Relaxed crystal structures

Ag2AuF (R3m), relaxed in r2SCAN:
{"group": "R3m", "cell": {"a": 2.965, "c": 24.399}, "sites": [["Ag", "3a", 0, 0, 0], ["Ag", "3a", 0, 0, 0.1885], ["Au", "3a", 0, 0, 0.4275], ["F", "3a", 0, 0, 0.5947]]}

PtAg2F (R3m), relaxed in r2SCAN:
{"group": "R3m", "cell": {"a": 2.864, "c": 24.717}, "sites": [["Ag", "3a", 0, 0, 0], ["Ag", "3a", 0, 0, 0.1873], ["Pt", "3a", 0, 0, 0.4269], ["F", "3a", 0, 0, 0.5941]]}

PdPtAg2 (R-3m), relaxed in r2SCAN:
{"group": "R-3m", "cell": {"a": 2.811, "c": 28.136}, "sites": [["Pt", "3a", 0, 0, 0], ["Pd", "3b", 0, 0, 0.5], ["Ag", "6c", 0, 0, 0.2491]]}

Ag2AuF (R3m), relaxed in r2SCAN:
{"group": "R3m", "cell": {"a": 2.931, "c": 25.011}, "sites": [["Ag", "3a", 0, 0, 0], ["Au", "3a", 0, 0, 0.1842], ["Ag", "3a", 0, 0, 0.4251], ["F", "3a", 0, 0, 0.6008]]}

Ag2AuF (R3m), relaxed in r2SCAN:
{"group": "R3m", "cell": {"a": 2.933, "c": 25.547}, "sites": [["Ag", "3a", 0, 0, 0], ["Au", "3a", 0, 0, 0.1804], ["Ag", "3a", 0, 0, 0.4235], ["F", "3a", 0, 0, 0.2694]]}

PtAg2F (R-3m), relaxed in r2SCAN:
{"group": "R-3m", "cell": {"a": 2.871, "c": 24.599}, "sites": [["Pt", "3a", 0, 0, 0], ["F", "3b", 0, 0, 0.5], ["Ag", "6c", 0, 0, 0.2399]]}

PdAg2F (R3m), relaxed in r2SCAN:
{"group": "R3m", "cell": {"a": 5.823, "c": 24.11}, "sites": [["Ag", "3a", 0, 0, 0], ["Pd", "9b", 0.5004, 0.4996, -0.0002], ["Pd", "3a", 0, 0, 0.2444], ["Ag", "9b", 0.4993, 0.5007, 0.24], ["Ag", "3a", 0, 0, 0.7598], ["Ag", "9b", 0.5004, 0.4996, 0.7599], ["F", "3a", 0, 0, 0.4993], ["F", "9b", 0.5019, 0.4981, 0.5003]]}

PtAg2F (R3m), relaxed in r2SCAN:
{"group": "R3m", "cell": {"a": 5.809, "c": 24.322}, "sites": [["Ag", "3a", 0, 0, 0], ["Pt", "9b", 0.5024, 0.4976, 0], ["Pt", "3a", 0, 0, 0.2488], ["Ag", "9b", 0.4994, 0.5006, 0.2392], ["Ag", "3a", 0, 0, 0.7603], ["Ag", "9b", 0.5003, 0.4997, 0.7601], ["F", "3a", 0, 0, 0.4991], ["F", "9b", 0.5031, 0.4969, 0.5001]]}
